Relaxed structures: Cmcm TiSi2(001) on P63mc BeO(10-10)

2 cells of TiSi2(001) on 4 of BeO(10-10), with [1-10] along [2-42-3]; the film is strained by +1.9% and −3.1% in the plane and +0.6% along its normal. The learned potential PET-MAD placed the film on the substrate, for up to three pairs of terminations. DFT then relaxed up to 6 Å on each side of the interface, with the rest of the substrate held and the rest of the film rigid, and the same atoms of each slab alone.

The interface (56 Be, 56 O, 28 Si and 14 Ti atoms), relaxed in r2SCAN+rVV10:
154
Lattice="5.3774 4.3662 0 -5.3774 4.3662 0 0 0 40.96" pbc="T T F"
O -2.69 2.743 6.703
O -0.001 2.743 6.703
O 2.688 2.743 6.703
O -0.001 7.109 6.703
Be -2.69 4.226 6.926
Be -0.002 4.226 6.926
Be 2.687 4.226 6.926
Be -0.002 8.592 6.926
Be -1.345 2.197 7.337
Be 1.344 2.197 7.337
Be -1.345 6.563 7.337
Be 1.344 6.563 7.337
O -4.035 4.905 7.403
O -1.346 4.905 7.403
O 1.342 4.905 7.403
O 4.031 4.905 7.403
O -1.345 2.722 8.995
O 1.343 2.722 8.995
Be -4.033 4.351 9.026
Be -1.344 4.351 9.026
Be 1.344 4.351 9.026
Be 4.033 4.351 9.026
O -1.345 7.088 8.995
O 1.343 7.088 8.995
Be -2.689 2.193 9.747
Be 0 2.193 9.747
Be 2.688 2.193 9.747
Be 0 6.559 9.747
O 0 0.537 9.754
O -2.689 4.903 9.754
O 0 4.903 9.754
O 2.689 4.903 9.754
Be 0 0 11.308
O -2.689 2.716 11.308
O 0 2.716 11.308
O 2.689 2.716 11.308
Be -2.689 4.366 11.308
Be 0 4.366 11.308
Be 2.689 4.366 11.308
O 0 7.082 11.308
Be -1.344 2.183 12.084
Be 1.344 2.183 12.084
O -4.033 4.899 12.084
O -1.344 4.899 12.084
O 1.344 4.899 12.084
O 4.033 4.899 12.084
Be -1.344 6.549 12.084
Be 1.344 6.549 12.084
O -1.344 2.716 13.637
O 1.344 2.716 13.637
Be -4.033 4.366 13.637
Be -1.344 4.366 13.637
Be 1.344 4.366 13.637
Be 4.033 4.366 13.637
O -1.344 7.082 13.637
O 1.344 7.082 13.637
O 0 0.533 14.413
Be -2.689 2.183 14.413
Be 0 2.183 14.413
Be 2.689 2.183 14.413
O -2.689 4.899 14.413
O 0 4.899 14.413
O 2.689 4.899 14.413
Be 0 6.549 14.413
Be 0 0 15.965
O -2.689 2.716 15.965
O 0 2.716 15.965
O 2.689 2.716 15.965
Be -2.689 4.366 15.965
Be 0 4.366 15.965
Be 2.689 4.366 15.965
O 0 7.082 15.965
Be -1.344 2.183 16.741
Be 1.344 2.183 16.741
O -4.033 4.899 16.741
O -1.344 4.899 16.741
O 1.344 4.899 16.741
O 4.033 4.899 16.741
Be -1.344 6.549 16.741
Be 1.344 6.549 16.741
O -1.342 2.716 18.283
O 1.354 2.715 18.293
Be -4.035 4.369 18.308
Be -1.347 4.37 18.296
Be 1.349 4.367 18.304
Be 4.036 4.365 18.3
O -1.347 7.083 18.295
O 1.336 7.081 18.285
Be 0.014 2.172 19.038
Be 2.682 6.53 19.019
O 0 0.531 19.081
O -2.684 4.908 19.085
O -0.015 4.901 19.063
O 2.702 4.89 19.064
Be -0.014 6.545 19.056
Be -2.682 6.553 19.083
O -2.708 2.738 20.558
O 0.024 2.722 20.584
Be 0.034 4.358 20.638
O -0.02 7.082 20.626
O 2.701 2.696 20.674
Be -2.712 4.363 20.65
Be 2.701 4.372 20.698
Be 5.358 4.378 20.697
Be -1.351 2.209 21.162
O 1.347 4.912 21.28
Be 1.346 6.465 21.254
Be 1.329 2.071 21.382
O -4.033 4.806 21.412
O 4.025 5.055 21.414
Be -1.33 6.529 21.405
O -1.323 4.898 21.472
Si -1.441 4.181 23.294
Ti -1.372 1.525 23.636
Si 1.251 2.374 23.616
Ti -4.037 3.84 23.59
Si 1.388 5.525 23.611
Si -1.214 7.532 23.647
Si 0.374 1.03 25.332
Si -2.339 3.167 25.349
Si 2.798 4.338 25.267
Ti 0.24 3.893 25.366
Ti -2.389 5.949 25.371
Si 0.149 6.591 25.375
Ti -1.369 1.584 27.152
Si 1.26 2.268 27.153
Ti -4.057 3.791 27.174
Si -1.439 4.425 27.164
Si 1.472 5.442 27.156
Si -1.244 7.621 27.152
Si 0.35 0.982 28.955
Si -2.339 3.165 28.955
Ti 0.285 3.859 28.956
Si 2.832 4.369 28.956
Ti -2.404 6.042 28.956
Si 0.143 6.552 28.956
Ti -1.374 1.581 30.701
Si 1.271 2.288 30.719
Ti -4.063 3.765 30.701
Si -1.418 4.471 30.719
Si 1.46 5.443 30.72
Si -1.228 7.626 30.72
Si 0.355 0.996 32.487
Si -2.334 3.179 32.487
Ti 0.284 3.838 32.506
Si 2.823 4.367 32.547
Ti -2.405 6.021 32.506
Si 0.134 6.55 32.547
Ti -1.361 1.593 34.21
Ti -4.05 3.776 34.21
Si 1.431 5.452 34.271
Si -1.257 7.636 34.271
Si 1.206 2.08 34.408
Si -1.483 4.263 34.408

The strained slab of Cmcm TiSi2(001) alone (28 Si and 14 Ti atoms), relaxed in r2SCAN+rVV10:
42
Lattice="5.3774 4.3662 0 -5.3774 4.3662 0 0 0 24" pbc="T T F"
Si 1.213 2.038 6.522
Si -1.476 4.221 6.522
Si 1.445 5.41 6.627
Si -1.244 7.593 6.627
Ti -1.35 1.544 6.712
Ti -4.038 3.727 6.712
Si 0.362 0.946 8.426
Si -2.326 3.13 8.426
Ti 0.285 3.763 8.406
Si 2.824 4.314 8.351
Ti -2.404 5.947 8.406
Si 0.135 6.497 8.351
Ti -1.361 1.534 10.22
Si 1.276 2.208 10.209
Ti -4.05 3.717 10.22
Si -1.413 4.391 10.209
Si 1.464 5.38 10.19
Si -1.224 7.563 10.19
Si 0.36 0.924 12.003
Si -2.329 3.107 12.003
Ti 0.295 3.801 12.004
Si 2.842 4.311 12.004
Ti -2.393 5.984 12.004
Si 0.154 6.494 12.004
Ti -1.364 1.524 13.748
Ti -4.052 3.707 13.748
Si 1.281 2.231 13.767
Si -1.407 4.414 13.767
Si 1.47 5.385 13.767
Si -1.218 7.568 13.767
Si 0.365 0.938 15.535
Si -2.324 3.121 15.535
Ti 0.294 3.78 15.554
Si 2.833 4.309 15.595
Ti -2.394 5.963 15.554
Si 0.145 6.492 15.595
Ti -1.351 1.535 17.258
Ti -4.04 3.718 17.258
Si 1.442 5.395 17.319
Si -1.247 7.578 17.319
Si 1.216 2.022 17.456
Si -1.472 4.206 17.456
